Relaxed crystal structures

MnCl (I4/mmm), relaxed in r2SCAN+U+rVV10:
{"group": "I4/mmm", "cell": {"a": 3.317, "c": 16.095}, "sites": [["Mn", "4e", 0, 0, 0.0839], ["Cl", "4e", 0, 0, 0.3376]]}

MnCl (Cmcm), relaxed in r2SCAN+U+rVV10:
{"group": "Cmcm", "cell": {"a": 3.317, "b": 15.582, "c": 3.249}, "sites": [["Mn", "4c", 0, 0.0753, 0.25], ["Cl", "4c", 0, 0.3414, 0.25]]}

MnCl (Pm-3m), relaxed in r2SCAN+U+rVV10:
{"group": "Pm-3m", "cell": {"a": 3.504}, "sites": [["Mn", "1a", 0, 0, 0], ["Cl", "1b", 0.5, 0.5, 0.5]]}

MnCl (Pm-3m), relaxed in r2SCANh:
{"group": "Pm-3m", "cell": {"a": 3.24}, "sites": [["Mn", "1a", 0, 0, 0], ["Cl", "1b", 0.5, 0.5, 0.5]]}
